Relaxed structures from a DFT study of an O vacancy near the interface of amorphous HfO2 on amorphous In3GaZn2O8

They can include metastable forms and reference structures, such as a clean host or a free molecule. Learned potentials proposed many of the starting structures, and made any amorphous part.

A reaction's end (Ga10HHf40In30O159Zn20, charge +1), relaxed in r2SCAN:
260
Lattice="11 0 0 0 11 0 0 0 26.6804" pbc="T T T"
O 4.345 5.747 0.328
In 1.722 9.254 0.267
O 5.067 0.01 0.511
Ga 0.838 4.084 0.743
O 3.476 8.265 0.722
O 10.506 5.393 0.905
In 9.627 1.835 0.953
Zn 5.065 1.877 1.08
O 0.405 7.785 1.124
O 7.003 5.301 1.424
Zn 6.903 7.389 1.422
O 7.415 9.659 1.477
O 8.852 7.343 1.577
In 9.612 9.39 1.793
O 0.58 2.612 1.911
O 0.697 10.215 1.904
In 1.879 0.956 1.985
O 1.941 5.054 1.98
In 4.861 9.51 1.96
In 3.657 6.509 2.111
Zn 7.217 0.418 2.28
In 8.882 5.264 2.335
O 3.568 2.163 2.414
Ga 0.732 6.456 2.406
O 9.23 0.407 2.477
O 6.424 2.274 2.502
Zn 5.923 4.119 2.454
O 9.142 3.2 2.761
O 5.386 7.612 2.759
O 3.126 10.413 2.933
Zn 3.023 3.802 3.29
O 2.114 7.341 3.297
O 4.598 5.021 3.467
O 5.78 10.712 3.542
O 10.506 5.917 3.664
In 1.536 9.251 3.707
Zn 4.241 0.864 3.826
O 10.262 9.087 3.889
Zn 7.747 2.435 3.958
In 10.988 3.389 3.982
O 7.888 5.623 4.236
O 0.684 1.28 4.262
In 9.944 0.125 4.512
In 5.768 6.58 4.659
In 9.237 7.375 4.668
O 1.851 3.941 4.788
O 8.003 0.69 4.938
O 7.281 8.094 4.887
In 6.635 9.944 5.32
O 3.489 1.352 5.48
O 9.787 3.654 5.646
O 7.045 3.098 5.667
O 3.836 6.911 5.679
O 1.851 9.302 5.766
Ga 8.085 4.652 5.851
In 1.531 1.175 6.226
In 2.599 5.268 6.206
O 4.744 9.712 6.341
O 6.311 5.506 6.36
O 10.655 0.045 6.521
Ga 3.356 8.467 6.527
O 9.905 7.932 6.553
Zn 5.49 3.591 6.843
Ga 4.251 0.42 6.888
In 7.629 1.437 6.941
Zn 0.314 9.179 6.972
O 7.464 10.364 7.205
O 5.565 1.575 7.409
O 3.813 4.22 7.481
O 8.81 5.311 7.455
O 1.016 5.52 7.485
In 10.566 3.976 7.669
O 2.73 0.317 7.898
O 0.84 2.256 7.932
Ga 9.15 7.05 7.936
O 9.066 2.322 8.091
Zn 6.374 6.061 8.162
O 2.853 8.086 8.273
In 10.306 0.579 8.567
O 7.54 7.56 8.749
O 6.335 4.08 8.799
O 0.495 9.76 8.864
Zn 1.476 6.712 8.974
In 7.023 9.686 9.086
Zn 2.138 1.94 9.344
O 10.413 7.012 9.287
Zn 5.407 1.315 9.406
In 4.314 4.459 9.518
In 2.64 9.804 9.501
O 4.964 10.384 9.6
O 7.272 1.209 9.732
O 9.05 10.028 9.739
In 8.005 3.338 9.759
O 10.023 4.229 9.815
O 5.277 6.431 9.813
O 3.982 2.449 9.895
Ga 10.512 8.789 10.246
O 2.666 5.619 10.253
O 10.402 1.213 10.53
O 2.303 0.449 10.737
O 1.349 7.991 10.698
Ga 9.806 5.899 10.782
In 7.021 7.081 10.968
In 3.762 7.201 11.072
O 1.659 2.955 11.211
O 7.986 5.26 11.187
O 6.654 9.106 11.168
In 8.513 0.552 11.264
O 9.169 7.649 11.332
In 10.601 3.031 11.608
O 3.546 9.15 11.605
Ga 5.15 10.129 11.562
Zn 0.747 0.379 11.834
O 8.456 2.7 11.824
In 3.553 1.896 11.927
O 4.114 4.032 12.149
In 2.063 4.771 12.133
O 10.816 9.675 12.069
O 5.442 0.892 12.244
O 10.867 5.224 12.187
O 5.423 6.758 12.528
In 1.364 8.332 12.768
Zn 8.04 4.257 12.889
In 9.149 8.782 13.102
O 8.08 10.688 13.066
O 10.822 1.498 13.158
Ga 5.054 5.107 13.241
O 2.618 6.579 13.194
O 2.624 0.99 13.585
H 6.457 4.259 13.644
O 5.214 9.846 13.668
O 10.736 7.486 13.868
O 1.224 3.92 13.962
Zn 5.887 8.05 13.978
O 7.736 7.688 14.065
Hf 6.367 0.415 14.209
Zn 3.386 10.352 14.328
O 9.124 4.619 14.404
Hf 10.967 5.574 14.377
Zn 9.771 0.722 14.684
Hf 1.186 2.016 14.695
O 2.246 8.762 14.665
O 4.394 5.26 14.959
O 5.244 2.014 15.056
Hf 3.132 7.002 15.329
O 8.069 0.453 15.412
O 0.477 10.951 15.388
Zn 8.297 6.725 15.578
O 10.428 2.45 15.65
O 4.9 7.958 15.659
O 1.501 5.899 15.822
Hf 5.742 3.903 15.872
O 5.812 10.785 16.149
O 2.489 2.404 16.22
O 10.005 5.946 16.241
O 3.103 10.727 16.281
O 7.46 2.83 16.357
Hf 9.238 3.869 16.436
O 6.926 5.457 16.352
Hf 1.35 9.736 16.681
Hf 4.318 1.202 16.837
O 7.637 7.952 17.04
Hf 5.804 8.947 17.192
Hf 7.785 0.94 17.33
O 2.491 7.836 17.257
O 4.653 3.463 17.382
O 10.791 8.294 17.365
O 0.132 4.12 17.59
Hf 0.656 6.426 17.655
O 9.476 10.704 17.666
Hf 2 3.327 17.915
O 9.233 2.11 18.23
O 8.619 4.675 18.203
O 5.933 1.3 18.297
Hf 7.073 6.042 18.344
Hf 9.038 8.823 18.333
O 5.303 7.403 18.414
O 4.487 9.918 18.507
O 7.213 10.046 18.496
O 1.286 10.679 18.468
O 3.366 1.882 18.651
O 2.19 5.189 18.709
O 0.894 2.141 19.119
Hf 10.481 0.576 19.235
O 5.984 4.824 19.335
Hf 10.044 3.699 19.436
Hf 3.605 8.162 19.381
Hf 5.248 3.004 19.481
O 10.68 5.89 19.491
O 8.335 7.207 19.487
O 1.496 7.731 19.727
O 10.012 9.495 19.99
Hf 5.897 10.705 20.032
Hf 2.502 0.686 20.087
O 6.842 2.451 20.509
Hf 1.528 5.792 20.642
O 4.522 1.054 20.718
O 9.824 1.958 20.698
O 8.706 4.52 20.72
O 3.627 6.583 20.651
O 2.718 9.723 20.729
O 5.077 9.044 20.897
O 0.635 0.194 21.001
O 0.487 4.005 21.026
O 4.283 3.701 21.144
Hf 9.294 6.363 21.141
Hf 0.703 9.084 21.192
O 7.336 10.658 21.367
O 2.298 1.935 21.71
O 0.104 6.992 21.871
Hf 7.502 3.5 22.009
Hf 0.314 2.153 22.087
O 8.034 7.623 22.092
Hf 4.396 5.508 22.228
O 6.41 5.212 22.384
O 2.256 5.646 22.534
Hf 3.906 9.143 22.596
Hf 4.15 2.158 22.66
Hf 8.209 9.538 22.666
O 1.964 8.572 22.816
O 10.225 9.408 22.79
O 4.199 0.041 23.109
O 8.857 5.366 23.074
O 6.193 2.368 23.248
O 8.91 2.616 23.274
O 4.803 7.377 23.268
O 4.034 4.06 23.627
O 0.603 0.681 23.72
O 0.444 3.26 23.811
Hf 7.262 6.596 23.805
Hf 1.353 6.876 23.832
O 8.619 10.928 24.247
O 7.272 8.657 24.262
Hf 9.731 4.211 24.544
O 3.214 1.839 24.556
Hf 7.528 1.708 24.68
Hf 10.51 10.253 24.692
O 6.135 0.195 24.919
O 10.933 5.914 24.901
O 3.748 9.204 24.852
O 5.758 5.799 24.996
O 2.806 6.309 25.049
O 0.588 8.508 25.238
Hf 4.128 0.124 25.263
Hf 1.176 1.897 25.27
O 8.046 3.517 25.483
O 8.408 6.268 25.488
Hf 3.864 4.317 25.601
Hf 4.489 7.387 25.596
Hf 7.282 9.897 26.08
O 10.847 0.568 26.2
O 10.602 3.124 26.194
O 9.289 9.154 26.215
O 5.297 3.146 26.347
O 2.173 3.51 26.283
Zn 6.762 4.688 26.302
Hf 10.031 7.117 26.355
O 2.386 0.314 26.507
O 7.934 0.967 26.637
O 6.046 8.292 26.557

A reaction's end (Ga10HHf40In30O159Zn20, charge +1), relaxed in r2SCAN:
260
Lattice="11 0 0 0 11 0 0 0 26.6804" pbc="T T T"
O 4.356 5.743 0.329
In 1.727 9.248 0.262
O 5.068 0.011 0.511
Ga 0.841 4.082 0.738
O 3.481 8.263 0.727
O 10.511 5.393 0.908
In 9.636 1.83 0.951
Zn 5.072 1.878 1.075
O 0.412 7.786 1.126
O 7.01 5.304 1.426
Zn 6.911 7.39 1.414
O 7.418 9.657 1.475
O 8.859 7.349 1.579
In 9.617 9.398 1.793
O 0.59 2.608 1.909
O 0.704 10.216 1.903
In 1.892 0.952 1.967
O 1.949 5.062 1.962
In 4.871 9.513 1.96
In 3.662 6.515 2.108
Zn 7.219 0.423 2.259
In 8.89 5.272 2.338
O 3.577 2.157 2.412
Ga 0.738 6.457 2.404
O 9.233 0.414 2.486
O 6.433 2.283 2.492
Zn 5.925 4.126 2.454
O 9.15 3.206 2.764
O 5.396 7.615 2.757
O 3.133 10.411 2.933
Zn 3.026 3.802 3.261
O 2.118 7.335 3.312
O 4.598 5.027 3.468
O 5.79 10.722 3.542
O 10.512 5.934 3.665
In 1.541 9.254 3.708
Zn 4.238 0.859 3.833
Zn 7.755 2.421 3.943
O 10.271 9.103 3.892
In 10.982 3.381 3.978
O 7.901 5.646 4.234
O 0.687 1.294 4.285
In 9.954 0.133 4.531
In 5.78 6.6 4.65
O 1.84 3.966 4.744
In 9.247 7.394 4.667
O 7.29 8.114 4.905
O 8.016 0.704 4.957
In 6.645 9.969 5.327
O 3.5 1.354 5.491
O 7.076 3.111 5.645
O 9.815 3.699 5.661
O 3.843 6.947 5.669
Ga 8.112 4.669 5.842
O 1.859 9.335 5.768
In 2.548 5.339 6.114
In 1.544 1.2 6.249
O 6.312 5.513 6.338
O 4.756 9.739 6.361
O 10.668 0.075 6.549
O 9.937 7.953 6.546
Ga 3.364 8.499 6.527
Zn 5.496 3.603 6.736
Ga 4.268 0.447 6.914
In 7.631 1.472 6.966
Zn 0.332 9.212 6.992
O 7.461 10.402 7.215
O 3.766 4.167 7.297
O 5.561 1.625 7.432
O 8.803 5.348 7.459
O 1.055 5.536 7.51
In 10.578 4.005 7.694
O 2.752 0.367 7.936
Ga 9.169 7.089 7.931
O 0.864 2.292 7.96
O 9.075 2.361 8.101
Zn 6.467 6.077 8.138
O 2.84 8.105 8.261
In 10.316 0.619 8.593
O 6.327 4.111 8.743
O 7.557 7.608 8.73
O 0.501 9.785 8.89
Zn 1.475 6.74 9.005
In 7.024 9.732 9.093
In 4.265 4.584 9.24
O 10.416 7.037 9.289
Zn 5.389 1.419 9.443
Zn 2.153 2.004 9.385
In 2.655 9.809 9.508
O 4.975 10.474 9.604
O 7.263 1.291 9.745
In 8.006 3.407 9.776
O 10.059 4.245 9.828
O 5.255 6.472 9.752
O 9.048 10.083 9.754
O 4.02 2.626 10.027
O 2.7 5.578 10.285
Ga 10.499 8.81 10.255
O 10.395 1.274 10.552
O 2.268 0.466 10.721
O 1.35 7.974 10.71
Ga 9.804 5.914 10.788
In 7.011 7.087 10.938
O 7.997 5.28 11.124
In 3.773 7.176 11.13
O 6.653 9.115 11.144
In 8.497 0.627 11.278
O 1.666 2.943 11.298
O 9.161 7.672 11.327
H 4.567 3.76 11.523
O 3.553 9.162 11.549
Ga 5.158 10.134 11.551
In 10.57 3.076 11.689
Zn 0.697 0.386 11.831
O 8.441 2.759 11.861
In 3.458 1.754 11.978
O 10.809 9.674 12.069
O 5.401 0.903 12.245
In 2.08 4.764 12.18
O 10.897 5.256 12.182
O 4.191 3.98 12.393
O 5.42 6.767 12.502
In 1.323 8.312 12.785
Zn 7.777 4.238 12.98
In 9.119 8.8 13.096
O 8.052 10.711 13.053
O 10.785 1.481 13.179
O 2.603 6.575 13.181
Ga 5.521 5.074 13.32
O 2.559 0.899 13.63
O 5.201 9.842 13.648
O 10.69 7.487 13.876
O 1.191 3.888 13.972
Zn 5.865 8.044 13.965
O 7.717 7.723 14.088
Hf 6.349 0.408 14.226
O 9.144 4.559 14.373
Hf 10.934 5.563 14.367
Zn 3.388 10.287 14.368
Zn 9.744 0.68 14.702
Hf 1.141 1.981 14.727
O 2.236 8.716 14.67
O 4.455 5.259 14.907
O 5.223 1.99 15.069
Hf 3.15 6.937 15.298
O 8.046 0.397 15.43
O 0.451 10.909 15.402
Zn 8.285 6.722 15.57
O 10.397 2.397 15.684
O 4.883 7.955 15.65
O 1.495 5.879 15.805
Hf 5.734 3.887 15.868
O 5.778 10.756 16.141
O 2.47 2.378 16.221
O 9.988 5.935 16.235
O 3.084 10.701 16.299
O 7.453 2.8 16.355
Hf 9.22 3.859 16.419
O 6.946 5.425 16.359
Hf 1.34 9.697 16.691
Hf 4.301 1.181 16.839
O 7.628 7.929 17.051
Hf 5.795 8.923 17.19
Hf 7.782 0.925 17.343
O 2.483 7.8 17.263
O 4.623 3.452 17.377
O 10.782 8.269 17.374
O 0.129 4.104 17.578
Hf 0.654 6.402 17.643
O 9.472 10.684 17.676
Hf 1.999 3.31 17.915
O 8.62 4.652 18.202
O 5.922 1.283 18.293
O 9.219 2.084 18.253
Hf 7.075 6.021 18.343
Hf 9.032 8.806 18.338
O 5.294 7.377 18.407
O 4.482 9.893 18.511
O 7.204 10.03 18.494
O 1.277 10.652 18.477
O 3.357 1.862 18.654
O 2.183 5.171 18.709
O 0.885 2.126 19.117
Hf 10.475 0.558 19.242
O 5.981 4.803 19.328
Hf 10.044 3.681 19.43
Hf 3.595 8.137 19.368
Hf 5.239 2.987 19.476
O 10.679 5.872 19.49
O 8.332 7.187 19.491
O 1.491 7.716 19.735
O 10.004 9.475 20
Hf 5.891 10.684 20.032
Hf 2.497 0.664 20.088
O 6.835 2.436 20.507
Hf 1.525 5.776 20.64
O 3.625 6.564 20.647
O 4.519 1.036 20.717
O 9.823 1.944 20.708
O 8.709 4.504 20.72
O 2.719 9.704 20.731
O 5.079 9.026 20.9
O 0.633 0.178 21.006
O 0.487 3.99 21.027
O 4.281 3.686 21.143
Hf 9.295 6.348 21.139
Hf 0.701 9.068 21.193
O 7.336 10.645 21.364
O 2.299 1.92 21.708
O 0.104 6.978 21.875
Hf 7.499 3.485 22.003
Hf 0.316 2.142 22.085
O 8.038 7.614 22.092
Hf 4.396 5.496 22.224
O 6.412 5.201 22.381
O 2.258 5.634 22.535
Hf 3.905 9.131 22.592
Hf 4.15 2.146 22.657
Hf 8.21 9.529 22.663
O 1.963 8.561 22.82
O 10.226 9.398 22.796
O 4.203 0.029 23.108
O 8.86 5.359 23.075
O 6.192 2.358 23.25
O 8.905 2.609 23.278
O 4.798 7.365 23.268
O 4.035 4.05 23.626
O 0.605 0.672 23.721
O 0.443 3.251 23.811
Hf 7.266 6.587 23.802
Hf 1.356 6.864 23.83
O 7.273 8.649 24.26
O 8.618 10.921 24.25
Hf 9.732 4.205 24.543
O 3.215 1.828 24.552
Hf 7.527 1.706 24.682
Hf 10.511 10.247 24.691
O 6.137 0.189 24.921
O 10.936 5.906 24.904
O 3.746 9.196 24.855
O 5.762 5.793 24.994
O 2.809 6.301 25.053
O 0.588 8.5 25.239
Hf 4.131 0.115 25.26
Hf 1.178 1.892 25.266
O 8.051 3.512 25.489
O 8.412 6.269 25.488
Hf 3.868 4.314 25.598
Hf 4.493 7.38 25.593
Hf 7.288 9.892 26.074
O 10.849 0.565 26.2
O 10.607 3.123 26.196
O 9.293 9.152 26.217
O 5.304 3.143 26.341
O 2.179 3.502 26.283
Zn 6.766 4.687 26.304
Hf 10.037 7.115 26.355
O 2.389 0.307 26.506
O 7.936 0.962 26.642
O 6.048 8.291 26.555

A reaction's end (Ga10HHf40In30O159Zn20, charge +1), relaxed in HSE06:
260
Lattice="11 0 0 0 11 0 0 0 26.6804" pbc="T T T"
O 4.34 5.792 0.326
In 1.718 9.25 0.268
O 5.048 0.035 0.532
O 3.481 8.297 0.716
Ga 0.831 4.081 0.755
O 10.508 5.398 0.913
In 9.644 1.827 0.956
Zn 5.066 1.893 1.11
O 0.413 7.788 1.115
O 7.033 5.318 1.425
Zn 6.905 7.405 1.422
O 7.431 9.678 1.468
O 8.86 7.364 1.563
In 9.612 9.406 1.792
In 1.904 0.948 1.931
O 0.601 2.592 1.911
O 0.697 10.22 1.898
O 1.942 5.072 1.965
In 4.849 9.529 1.963
In 3.661 6.537 2.108
Zn 7.213 0.418 2.302
In 8.899 5.28 2.348
O 3.56 2.16 2.436
Zn 5.939 4.141 2.438
Ga 0.735 6.466 2.402
O 9.234 0.419 2.482
O 6.448 2.293 2.508
O 9.177 3.219 2.772
O 5.38 7.637 2.758
O 3.108 10.417 2.925
Zn 3.023 3.828 3.267
O 2.118 7.368 3.267
O 4.607 5.046 3.441
O 5.762 10.715 3.552
O 10.493 5.982 3.654
In 1.524 9.259 3.696
Zn 4.202 0.854 3.848
O 10.25 9.107 3.886
Zn 7.769 2.446 3.96
In 0 3.357 4.002
O 7.897 5.636 4.24
O 0.648 1.29 4.318
In 9.932 0.124 4.522
In 5.759 6.586 4.658
In 9.224 7.397 4.664
O 1.845 3.997 4.754
O 7.997 0.681 4.937
O 7.266 8.102 4.878
In 6.615 9.941 5.32
O 3.451 1.316 5.51
O 9.802 3.68 5.647
O 7.067 3.1 5.673
O 3.818 6.904 5.676
O 1.832 9.299 5.748
Ga 8.094 4.659 5.848
In 2.588 5.262 6.211
In 1.51 1.11 6.257
O 6.314 5.513 6.344
O 4.726 9.707 6.331
O 10.631 0.016 6.535
Ga 3.337 8.465 6.514
O 9.896 7.902 6.55
Zn 5.504 3.595 6.845
Ga 4.244 0.405 6.909
In 7.618 1.43 6.932
Zn 0.299 9.16 6.973
O 7.427 10.368 7.202
O 5.559 1.572 7.395
O 3.828 4.245 7.47
O 8.803 5.292 7.463
O 1.023 5.481 7.504
In 10.564 3.952 7.667
O 2.728 0.283 7.92
O 0.831 2.227 7.933
Ga 9.151 7.024 7.937
O 9.062 2.293 8.075
Zn 6.377 6.044 8.158
O 2.818 8.092 8.252
In 10.289 0.563 8.573
O 7.54 7.547 8.74
O 6.334 4.075 8.805
O 0.47 9.749 8.871
Zn 1.479 6.696 8.984
In 7.026 9.661 9.077
O 10.405 6.995 9.291
Zn 5.414 1.322 9.4
Zn 2.134 1.913 9.351
In 4.307 4.454 9.5
In 2.614 9.773 9.515
O 5.009 10.389 9.58
In 8.01 3.331 9.747
O 9.029 10.028 9.742
O 7.277 1.251 9.752
O 10.01 4.21 9.806
O 5.272 6.409 9.819
O 3.98 2.454 9.896
Ga 10.497 8.778 10.249
O 2.679 5.613 10.268
O 10.392 1.194 10.531
O 2.305 0.425 10.743
O 1.329 7.993 10.701
Ga 9.8 5.881 10.778
In 7.014 7.059 10.948
In 3.782 7.165 11.112
O 1.651 2.94 11.204
O 7.987 5.257 11.182
O 6.647 9.069 11.154
In 8.502 0.56 11.261
O 9.16 7.636 11.324
O 3.571 9.124 11.537
Ga 5.16 10.117 11.531
In 10.602 3.011 11.592
Zn 0.737 0.362 11.834
O 8.474 2.701 11.816
In 3.55 1.881 11.917
In 2.061 4.745 12.126
O 10.803 9.655 12.076
O 5.428 0.872 12.235
O 4.095 4.005 12.176
O 10.865 5.198 12.172
O 5.439 6.725 12.537
In 1.329 8.287 12.762
Zn 8.038 4.244 12.882
O 8.062 10.68 13.043
In 9.131 8.773 13.079
O 10.831 1.495 13.159
O 2.633 6.566 13.162
Ga 5.032 5.087 13.253
O 2.635 0.995 13.579
H 6.437 4.226 13.655
O 5.206 9.838 13.662
O 10.715 7.453 13.845
O 1.228 3.913 13.948
Zn 5.883 8.043 13.973
O 7.74 7.734 14.102
Hf 6.365 0.4 14.199
Zn 3.376 10.345 14.323
O 9.109 4.614 14.407
Hf 10.955 5.546 14.362
O 2.236 8.753 14.624
Zn 9.783 0.736 14.705
Hf 1.197 2.009 14.686
O 4.399 5.256 14.973
O 5.257 2.005 15.065
Hf 3.118 7.005 15.321
O 8.067 0.464 15.398
O 0.491 10.961 15.402
O 10.442 2.468 15.641
Zn 8.297 6.726 15.584
O 4.888 7.953 15.66
O 1.493 5.885 15.793
Hf 5.748 3.897 15.88
O 2.49 2.393 16.223
O 10.01 5.934 16.23
O 5.823 10.781 16.154
O 3.112 10.714 16.281
O 7.462 2.828 16.368
Hf 9.239 3.865 16.443
O 6.933 5.448 16.362
Hf 1.357 9.734 16.692
Hf 4.32 1.2 16.838
O 7.633 7.94 17.064
O 2.446 7.828 17.206
Hf 5.8 8.939 17.191
Hf 7.782 0.935 17.322
O 4.656 3.439 17.38
O 10.779 8.291 17.373
O 0.135 4.121 17.593
Hf 0.651 6.417 17.624
O 9.464 10.705 17.677
Hf 2.002 3.324 17.91
O 9.241 2.111 18.221
O 8.634 4.685 18.205
O 5.936 1.292 18.307
Hf 7.083 6.04 18.349
Hf 9.037 8.825 18.346
O 5.307 7.406 18.423
O 4.495 9.908 18.514
O 7.207 10.041 18.494
O 1.284 10.682 18.472
O 3.368 1.886 18.655
O 2.185 5.19 18.694
O 0.901 2.144 19.12
Hf 10.485 0.584 19.233
O 5.987 4.811 19.311
Hf 10.052 3.704 19.436
Hf 3.648 8.167 19.439
Hf 5.252 2.998 19.489
O 10.697 5.905 19.49
O 8.342 7.207 19.499
O 1.541 7.748 19.751
O 10.025 9.504 19.991
Hf 5.891 10.705 20.024
Hf 2.499 0.7 20.094
O 6.842 2.456 20.521
Hf 1.54 5.803 20.63
O 4.522 1.054 20.719
O 9.835 1.967 20.692
O 8.711 4.524 20.717
O 3.645 6.555 20.655
O 2.722 9.748 20.754
O 5.061 9.035 20.901
O 0.637 0.208 20.998
O 0.489 4.016 21.02
Hf 9.309 6.361 21.139
O 4.309 3.701 21.165
Hf 0.714 9.095 21.194
O 7.323 10.629 21.362
O 2.305 1.945 21.715
O 0.119 7.002 21.867
Hf 7.502 3.513 22.013
Hf 0.32 2.167 22.082
O 8.058 7.62 22.102
Hf 4.395 5.511 22.255
O 6.414 5.226 22.394
O 2.258 5.653 22.53
Hf 3.902 9.162 22.619
Hf 4.159 2.164 22.671
Hf 8.219 9.536 22.664
O 1.969 8.581 22.823
O 10.234 9.415 22.791
O 4.217 0.057 23.123
O 8.863 5.362 23.066
O 6.202 2.375 23.256
O 8.908 2.628 23.275
O 4.795 7.392 23.269
O 4.038 4.06 23.647
O 0.601 0.696 23.715
O 0.432 3.268 23.814
Hf 7.278 6.597 23.805
Hf 1.356 6.881 23.826
O 8.627 10.924 24.24
O 7.291 8.657 24.261
O 3.214 1.838 24.567
Hf 9.724 4.23 24.556
Hf 7.547 1.71 24.673
Hf 10.522 10.262 24.687
O 3.757 9.222 24.846
O 6.145 0.207 24.943
O 10.943 5.926 24.904
O 5.765 5.824 25
O 2.819 6.323 25.039
O 0.599 8.521 25.238
Hf 4.137 0.135 25.276
Hf 1.173 1.916 25.258
O 8.035 3.522 25.471
O 8.433 6.25 25.473
Hf 3.848 4.354 25.615
Hf 4.499 7.41 25.597
Hf 7.308 9.906 26.076
O 10.857 0.582 26.188
O 10.594 3.131 26.204
O 9.308 9.163 26.212
O 2.161 3.525 26.279
Zn 6.761 4.696 26.305
O 5.265 3.206 26.412
Hf 10.036 7.124 26.364
O 2.384 0.304 26.507
O 7.966 0.975 26.622
O 6.056 8.317 26.552
